Relaxed structures: Pna21 MgSiN2(010) on Cm AlGa3N4(010) [wurtzite (11-20)]

2 cells of MgSiN2(010) on 1 of AlGa3N4(010), with [100] along [001]; the film is strained by +4.1% and +3.3% in the plane and −2.5% along its normal. The learned potential PET-MAD placed the film on the substrate, for up to three pairs of terminations. DFT then relaxed up to 6 Å on each side of the interface, with the rest of the substrate held and the rest of the film rigid, and the same atoms of each slab alone.

The interface (12 Al, 36 Ga, 24 Mg, 96 N and 24 Si atoms), relaxed in r2SCAN+rVV10:
192
Lattice="5.4754 0 0 0.0009 10.2742 0 0 0 50.4" pbc="T T F"
N 0.877 0.645 7.03
N 2.756 3.216 7.138
N 0.904 5.853 7.072
N 2.712 8.364 7.085
Ga 1.083 2.449 7.294
Ga 2.538 5.029 7.279
Al 1.093 7.612 7.313
Ga 2.558 10.172 7.282
Ga 5.45 0.002 8.598
N 3.646 0.691 8.638
Al 3.665 2.589 8.63
N 5.436 3.203 8.648
Ga 5.462 5.155 8.599
N 3.65 5.781 8.64
Ga 3.67 7.72 8.609
N 0.036 8.324 8.663
N 0.9 0.633 10.219
N 2.783 3.173 10.237
Ga 2.731 5.136 10.249
N 0.909 5.814 10.224
N 2.714 8.336 10.231
Ga 2.737 0.014 10.255
Ga 0.919 2.582 10.256
Al 0.922 7.716 10.255
N 3.658 0.689 11.812
Al 3.653 2.587 11.812
N 5.441 3.205 11.812
Ga 0.01 5.158 11.812
N 3.652 5.774 11.812
Ga 3.652 7.718 11.812
N 0.042 8.312 11.812
Ga 0.001 10.273 11.812
Ga 2.747 0.021 13.393
N 0.914 0.637 13.393
Ga 0.914 2.581 13.393
N 2.779 3.175 13.393
Ga 2.738 5.136 13.393
N 0.921 5.827 13.393
Al 0.916 7.724 13.393
N 2.704 8.342 13.393
N 3.658 0.689 14.974
Al 3.653 2.587 14.974
N 5.441 3.205 14.974
Ga 0.01 5.158 14.974
N 3.652 5.774 14.974
Ga 3.652 7.718 14.974
N 0.042 8.312 14.974
Ga 0.001 10.273 14.974
Ga 2.747 0.021 16.555
N 0.914 0.637 16.555
Ga 0.914 2.581 16.555
N 2.779 3.175 16.555
Ga 2.738 5.136 16.555
N 0.921 5.827 16.555
Al 0.916 7.724 16.555
N 2.704 8.342 16.555
N 3.658 0.689 18.135
Al 3.653 2.587 18.135
N 5.441 3.205 18.135
Ga 0.01 5.158 18.135
N 3.652 5.774 18.135
Ga 3.652 7.718 18.135
N 0.042 8.312 18.135
Ga 0.001 10.273 18.135
Ga 2.747 0.022 19.719
N 0.916 0.639 19.706
Ga 0.916 2.58 19.704
N 2.777 3.177 19.716
Ga 2.74 5.136 19.72
N 0.925 5.823 19.707
Al 0.921 7.721 19.701
N 2.709 8.344 19.716
N 3.657 0.687 21.312
Al 3.656 2.591 21.295
N 5.441 3.207 21.264
Ga 0.01 5.152 21.28
N 3.652 5.777 21.312
Ga 3.657 7.724 21.296
N 0.036 8.315 21.256
Ga 0.001 10.268 21.281
N 0.91 0.646 22.845
Ga 0.907 2.584 22.85
N 0.918 5.826 22.848
Al 0.905 7.725 22.838
Ga 2.735 0.023 22.883
N 2.772 3.179 22.879
Ga 2.73 5.139 22.884
N 2.696 8.343 22.881
N 0.006 8.34 24.33
Al 3.692 2.626 24.443
N 5.433 3.204 24.372
Ga 0.049 5.124 24.437
Ga 3.689 7.753 24.442
Ga 0.043 10.262 24.441
N 3.623 0.676 24.542
N 3.626 5.764 24.537
N 1.111 5.657 25.95
Si 2.762 0.087 25.994
N 1.106 0.527 25.95
Mg 0.94 2.626 26.043
Si 2.763 5.207 25.993
Mg 0.946 7.761 26.034
N 2.959 3.404 26.069
N 2.947 8.565 26.105
N 3.518 0.858 27.362
N 3.52 5.992 27.355
Si 3.59 2.61 27.537
Si 3.592 7.745 27.544
Mg 5.43 0.077 27.574
Mg 5.432 5.216 27.573
N 5.274 3.087 27.767
N 5.28 8.219 27.764
N 2.543 3.092 28.888
N 2.549 8.221 28.899
Mg 2.695 0.106 29.129
Si 0.833 2.621 29.121
Mg 2.696 5.247 29.127
Si 0.836 7.756 29.123
N 0.755 0.872 29.317
N 0.755 6.008 29.318
N 0.194 3.438 30.522
N 0.194 8.576 30.52
Si 0.093 0.056 30.703
Mg 3.711 2.679 30.659
Si 0.093 5.192 30.703
Mg 3.714 7.814 30.663
N 3.849 0.514 30.873
N 3.849 5.651 30.873
N 1.111 0.513 32.08
N 1.112 5.651 32.08
Si 2.831 0.053 32.257
Mg 0.976 2.673 32.283
Si 2.831 5.191 32.257
Mg 0.976 7.811 32.283
N 2.934 3.439 32.441
N 2.934 8.576 32.441
N 3.491 0.867 33.653
N 3.492 6.004 33.653
Mg 5.439 0.102 33.818
Si 3.584 2.62 33.836
Mg 5.439 5.239 33.818
Si 3.584 7.757 33.836
N 5.298 3.075 34.021
N 5.299 8.212 34.021
N 2.561 3.077 35.218
N 2.561 8.214 35.218
Mg 2.701 0.103 35.42
Si 0.847 2.62 35.402
Mg 2.702 5.24 35.42
Si 0.847 7.757 35.402
N 0.754 0.867 35.583
N 0.754 6.004 35.583
N 0.196 3.438 36.798
N 0.197 8.576 36.798
Si 0.093 0.054 36.979
Mg 3.714 2.674 36.956
Si 0.094 5.191 36.979
Mg 3.715 7.811 36.956
N 3.849 0.514 37.157
N 3.849 5.651 37.157
N 1.111 0.513 38.364
N 1.112 5.651 38.364
Si 2.831 0.053 38.541
Si 2.831 5.191 38.541
Mg 0.976 2.673 38.566
Mg 0.976 7.811 38.566
N 2.925 3.44 38.723
N 2.926 8.577 38.723
N 3.475 0.867 39.941
N 3.475 6.004 39.941
Mg 5.43 0.117 40.05
Si 3.576 2.62 40.12
Mg 5.43 5.254 40.05
Si 3.577 7.757 40.12
N 5.3 3.077 40.282
N 5.301 8.214 40.282
N 2.558 3.087 41.508
N 2.558 8.225 41.508
Si 0.849 2.653 41.683
Si 0.85 7.79 41.683
Mg 2.655 0.097 41.771
Mg 2.655 5.234 41.771
N 0.77 0.896 41.869
N 0.771 6.033 41.869
Si 5.257 5.133 42.926
Si 5.257 10.27 42.926
N 0.136 3.495 43.014
N 0.137 8.633 43.014
Mg 3.757 2.597 43.218
Mg 3.758 7.734 43.218
N 3.807 0.587 43.389
N 3.807 5.724 43.389

The strained slab of Pna21 MgSiN2(010) alone (24 Mg, 48 N and 24 Si atoms), relaxed in r2SCAN+rVV10:
96
Lattice="5.4754 0 0 0.0009 10.2742 0 0 0 30.72" pbc="T T F"
N 1.068 0.584 6.594
N 1.069 5.721 6.594
Mg 1.01 2.598 6.753
Mg 1.01 7.736 6.753
N 2.872 3.489 6.962
N 2.872 8.626 6.962
Si 2.52 5.127 7.054
Si 2.52 10.264 7.054
N 3.515 0.893 8.104
N 3.515 6.03 8.104
Mg 5.397 0.093 8.207
Mg 5.397 5.23 8.207
Si 3.589 2.65 8.292
Si 3.589 7.788 8.292
N 5.298 3.09 8.468
N 5.298 8.227 8.468
N 2.565 3.071 9.695
N 2.565 8.208 9.695
Mg 2.693 0.114 9.921
Si 0.842 2.617 9.854
Mg 2.693 5.251 9.921
Si 0.842 7.754 9.854
N 0.737 0.862 10.031
N 0.737 5.999 10.031
N 0.189 3.433 11.254
N 0.19 8.57 11.254
Si 0.092 0.05 11.431
Mg 3.721 2.668 11.42
Si 0.093 5.187 11.431
Mg 3.721 7.805 11.42
N 3.851 0.51 11.615
N 3.851 5.647 11.615
N 1.113 0.51 12.822
N 1.114 5.647 12.822
Si 2.833 0.05 13
Mg 0.978 2.67 13.025
Si 2.833 5.187 13
Mg 0.978 7.807 13.025
N 2.936 3.435 13.183
N 2.936 8.572 13.183
N 3.493 0.864 14.395
N 3.494 6.001 14.395
Mg 5.441 0.099 14.561
Si 3.586 2.617 14.579
Mg 5.441 5.236 14.561
Si 3.586 7.754 14.579
N 5.3 3.072 14.763
N 5.301 8.209 14.763
N 2.563 3.074 15.96
N 2.563 8.211 15.96
Si 0.849 2.617 16.144
Si 0.849 7.754 16.144
Mg 2.703 0.1 16.162
Mg 2.704 5.237 16.162
N 0.756 0.863 16.325
N 0.756 6 16.325
N 0.198 3.435 17.54
N 0.198 8.572 17.54
Si 0.095 0.051 17.721
Mg 3.716 2.671 17.698
Si 0.095 5.188 17.721
Mg 3.717 7.808 17.698
N 3.851 0.51 17.899
N 3.851 5.647 17.899
N 1.113 0.51 19.106
N 1.114 5.647 19.106
Si 2.833 0.05 19.284
Mg 0.978 2.67 19.309
Si 2.833 5.187 19.284
Mg 0.978 7.807 19.309
N 2.927 3.437 19.466
N 2.928 8.574 19.466
N 3.477 0.864 20.683
N 3.477 6.001 20.683
Mg 5.431 0.114 20.793
Mg 5.432 5.251 20.793
Si 3.578 2.616 20.862
Si 3.579 7.754 20.862
N 5.302 3.073 21.024
N 5.302 8.21 21.024
N 2.56 3.084 22.251
N 2.56 8.221 22.251
Si 0.851 2.649 22.425
Si 0.852 7.786 22.425
Mg 2.657 0.094 22.513
Mg 2.657 5.231 22.513
N 0.772 0.892 22.612
N 0.773 6.029 22.612
Si 5.258 5.129 23.669
Si 5.259 10.266 23.669
N 0.138 3.492 23.756
N 0.139 8.629 23.756
Mg 3.759 2.593 23.961
Mg 3.76 7.731 23.961
N 3.809 0.583 24.132
N 3.809 5.72 24.132

The interface (12 Al, 36 Ga, 24 Mg, 96 N and 24 Si atoms), relaxed in r2SCAN+rVV10:
192
Lattice="5.4754 0 0 0.0009 10.2742 0 0 0 50.4" pbc="T T F"
N 0.877 0.645 7.023
N 2.756 3.216 7.131
N 0.904 5.853 7.066
N 2.712 8.364 7.079
Ga 1.083 2.449 7.288
Ga 2.538 5.029 7.273
Al 1.093 7.612 7.307
Ga 2.558 10.172 7.276
Ga 5.45 0.002 8.592
N 3.646 0.691 8.632
Al 3.665 2.589 8.624
N 5.436 3.203 8.642
Ga 5.462 5.155 8.592
N 3.65 5.781 8.634
Ga 3.67 7.72 8.603
N 0.036 8.324 8.657
Ga 2.737 0.014 10.249
N 0.9 0.633 10.212
Ga 0.919 2.582 10.25
N 2.783 3.173 10.231
Ga 2.731 5.136 10.243
N 0.909 5.814 10.217
Al 0.922 7.716 10.249
N 2.714 8.336 10.225
N 3.658 0.689 11.806
Al 3.653 2.587 11.806
N 5.441 3.205 11.806
Ga 0.01 5.158 11.806
N 3.652 5.774 11.806
Ga 3.652 7.718 11.806
N 0.042 8.312 11.806
Ga 0.001 10.273 11.806
Ga 2.747 0.021 13.387
N 0.914 0.637 13.387
Ga 0.914 2.581 13.387
N 2.779 3.175 13.387
Ga 2.738 5.136 13.387
N 0.921 5.827 13.387
Al 0.916 7.724 13.387
N 2.704 8.342 13.387
N 3.658 0.689 14.967
Al 3.653 2.587 14.967
N 5.441 3.205 14.967
Ga 0.01 5.158 14.967
N 3.652 5.774 14.967
Ga 3.652 7.718 14.967
N 0.042 8.312 14.967
Ga 0.001 10.273 14.967
Ga 2.747 0.021 16.548
N 0.914 0.637 16.548
Ga 0.914 2.581 16.548
N 2.779 3.175 16.548
Ga 2.738 5.136 16.548
N 0.921 5.827 16.548
Al 0.916 7.724 16.548
N 2.704 8.342 16.548
N 3.658 0.689 18.129
Al 3.653 2.587 18.129
N 5.441 3.205 18.129
Ga 0.01 5.158 18.129
N 3.652 5.774 18.129
Ga 3.652 7.718 18.129
N 0.042 8.312 18.129
Ga 0.001 10.273 18.129
Ga 2.745 0.021 19.711
N 0.912 0.638 19.714
Ga 0.915 2.581 19.699
N 2.773 3.178 19.696
Ga 2.737 5.136 19.713
N 0.921 5.823 19.713
Al 0.919 7.723 19.696
N 2.705 8.346 19.695
N 0.032 8.316 21.248
N 3.652 0.687 21.306
Al 3.652 2.591 21.271
N 5.437 3.208 21.255
Ga 0.003 5.153 21.29
N 3.645 5.778 21.307
Ga 3.652 7.725 21.272
Ga 5.471 10.27 21.293
Ga 0.901 2.597 22.845
N 2.761 3.18 22.824
Al 0.899 7.735 22.833
N 2.687 8.344 22.826
Ga 2.726 0.015 22.874
N 0.897 0.652 22.885
Ga 2.722 5.132 22.877
N 0.904 5.828 22.886
N 5.467 8.345 24.323
Al 3.655 2.634 24.41
N 5.411 3.209 24.364
Ga 3.657 7.765 24.413
N 3.59 0.689 24.538
Ga 0.018 5.121 24.458
N 3.591 5.783 24.534
Ga 0.016 10.258 24.464
N 2.849 3.389 25.888
N 2.842 8.552 25.933
Mg 0.973 2.652 26.015
Si 2.827 5.095 25.989
Mg 0.977 7.789 26.011
Si 2.831 10.257 25.993
N 1.072 0.511 26.118
N 1.076 5.64 26.116
N 3.83 0.539 27.349
N 3.827 5.658 27.344
Si 0.056 0.051 27.542
Si 0.058 5.183 27.54
Mg 3.693 2.665 27.583
Mg 3.695 7.791 27.593
N 0.157 3.447 27.754
N 0.153 8.586 27.752
N 0.739 0.874 28.918
N 0.736 6.012 28.914
Mg 2.683 0.097 29.098
Si 0.83 2.629 29.131
Mg 2.681 5.233 29.1
Si 0.829 7.768 29.129
N 2.543 3.083 29.319
N 2.542 8.219 29.32
N 5.285 3.072 30.514
N 5.285 8.209 30.513
Mg 5.425 0.102 30.705
Si 3.568 2.617 30.691
Mg 5.425 5.239 30.704
Si 3.567 7.754 30.692
N 3.47 0.864 30.869
N 3.47 6.001 30.869
N 2.912 3.43 32.081
N 2.912 8.567 32.081
Mg 0.964 2.665 32.246
Mg 0.965 7.802 32.246
Si 2.819 0.046 32.265
Si 2.82 5.183 32.265
N 1.105 0.501 32.449
N 1.106 5.638 32.449
N 3.842 0.503 33.646
N 3.843 5.64 33.646
Si 0.081 0.045 33.83
Mg 3.702 2.666 33.848
Si 0.081 5.183 33.83
Mg 3.702 7.803 33.848
N 0.174 3.429 34.011
N 0.175 8.566 34.011
N 0.732 0.864 35.226
N 0.732 6.001 35.226
Mg 2.689 0.1 35.384
Si 0.835 2.616 35.407
Mg 2.689 5.237 35.384
Si 0.835 7.754 35.407
N 2.554 3.076 35.585
N 2.555 8.213 35.585
N 5.292 3.076 36.792
N 5.293 8.213 36.792
Mg 5.427 0.099 36.995
Si 3.572 2.616 36.97
Mg 5.428 5.236 36.995
Si 3.573 7.753 36.97
N 3.47 0.864 37.153
N 3.47 6.001 37.153
N 2.912 3.43 38.365
N 2.912 8.567 38.365
Si 2.819 0.046 38.549
Mg 0.964 2.665 38.53
Si 2.82 5.183 38.549
Mg 0.965 7.802 38.53
N 1.104 0.508 38.735
N 1.105 5.645 38.735
N 3.835 0.497 39.935
N 3.836 5.634 39.935
Si 0.081 0.042 40.114
Mg 3.712 2.67 40.096
Si 0.081 5.179 40.114
Mg 3.713 7.807 40.096
N 0.198 3.422 40.278
N 0.199 8.559 40.278
N 0.727 0.852 41.526
N 0.727 5.989 41.526
Mg 2.656 0.058 41.724
Si 0.816 2.606 41.707
Mg 2.656 5.195 41.724
Si 0.816 7.743 41.707
N 2.522 3.095 41.903
N 2.523 8.233 41.903
Si 3.7 2.383 42.949
Si 3.701 7.521 42.949
N 5.225 3.127 42.989
N 5.225 8.264 42.989
Mg 5.281 0.014 43.227
Mg 5.282 5.151 43.227
N 3.486 0.832 43.397
N 3.487 5.97 43.397

The strained slab of Pna21 MgSiN2(010) alone (24 Mg, 48 N and 24 Si atoms), relaxed in r2SCAN+rVV10:
96
Lattice="5.4754 0 0 0.0009 10.2742 0 0 0 30.72" pbc="T T F"
N 2.889 3.398 6.57
N 2.89 8.535 6.57
Mg 1.091 2.581 6.748
Mg 1.092 7.718 6.748
N 1.159 0.559 6.994
Si 2.683 4.949 7.026
N 1.159 5.696 6.994
Si 2.683 10.086 7.026
N 3.865 0.525 8.07
N 3.865 5.663 8.07
Mg 3.725 2.624 8.242
Mg 3.725 7.761 8.242
Si 0.092 0.032 8.275
Si 0.093 5.17 8.275
N 0.177 3.415 8.452
N 0.178 8.552 8.452
N 0.709 0.847 9.705
N 0.71 5.984 9.705
Mg 2.671 0.099 9.876
Si 0.828 2.605 9.862
Mg 2.672 5.236 9.876
Si 0.828 7.742 9.862
N 2.551 3.064 10.038
N 2.551 8.201 10.038
N 5.285 3.078 11.245
N 5.286 8.215 11.245
Si 3.57 2.617 11.421
Si 3.571 7.754 11.421
Mg 5.415 0.088 11.462
Mg 5.415 5.226 11.462
N 3.47 0.863 11.61
N 3.47 6 11.61
N 2.912 3.429 12.822
N 2.912 8.566 12.822
Si 2.819 0.045 13.006
Mg 0.965 2.664 12.988
Si 2.82 5.182 13.006
Mg 0.965 7.801 12.988
N 1.105 0.5 13.191
N 1.106 5.637 13.191
N 3.843 0.502 14.388
N 3.843 5.639 14.388
Si 0.081 0.044 14.572
Mg 3.702 2.665 14.589
Si 0.081 5.182 14.572
Mg 3.703 7.802 14.589
N 0.174 3.428 14.753
N 0.175 8.565 14.753
N 0.732 0.863 15.968
N 0.732 6 15.968
Mg 2.689 0.099 16.125
Si 0.835 2.615 16.149
Mg 2.69 5.236 16.125
Si 0.835 7.753 16.149
N 2.555 3.075 16.326
N 2.555 8.212 16.326
N 5.292 3.075 17.534
N 5.293 8.212 17.534
Mg 5.428 0.098 17.736
Si 3.572 2.615 17.711
Mg 5.428 5.235 17.736
Si 3.573 7.752 17.711
N 3.47 0.863 17.894
N 3.47 6 17.894
N 2.912 3.429 19.106
N 2.912 8.566 19.106
Si 2.819 0.045 19.29
Mg 0.965 2.664 19.272
Si 2.82 5.182 19.29
Mg 0.965 7.801 19.272
N 1.104 0.507 19.477
N 1.105 5.644 19.477
N 3.836 0.496 20.677
N 3.836 5.633 20.677
Mg 3.713 2.669 20.838
Mg 3.713 7.806 20.838
Si 0.081 0.041 20.855
Si 0.082 5.178 20.855
N 0.198 3.421 21.019
N 0.199 8.558 21.019
N 0.727 0.851 22.267
N 0.728 5.988 22.267
Si 0.816 2.604 22.449
Si 0.816 7.742 22.449
Mg 2.656 0.057 22.465
Mg 2.656 5.194 22.465
N 2.522 3.095 22.644
N 2.523 8.232 22.644
Si 3.7 2.382 23.69
N 5.225 3.126 23.73
Si 3.701 7.52 23.69
N 5.225 8.264 23.73
Mg 5.282 0.013 23.969
Mg 5.282 5.15 23.969
N 3.487 0.831 24.138
N 3.487 5.968 24.138
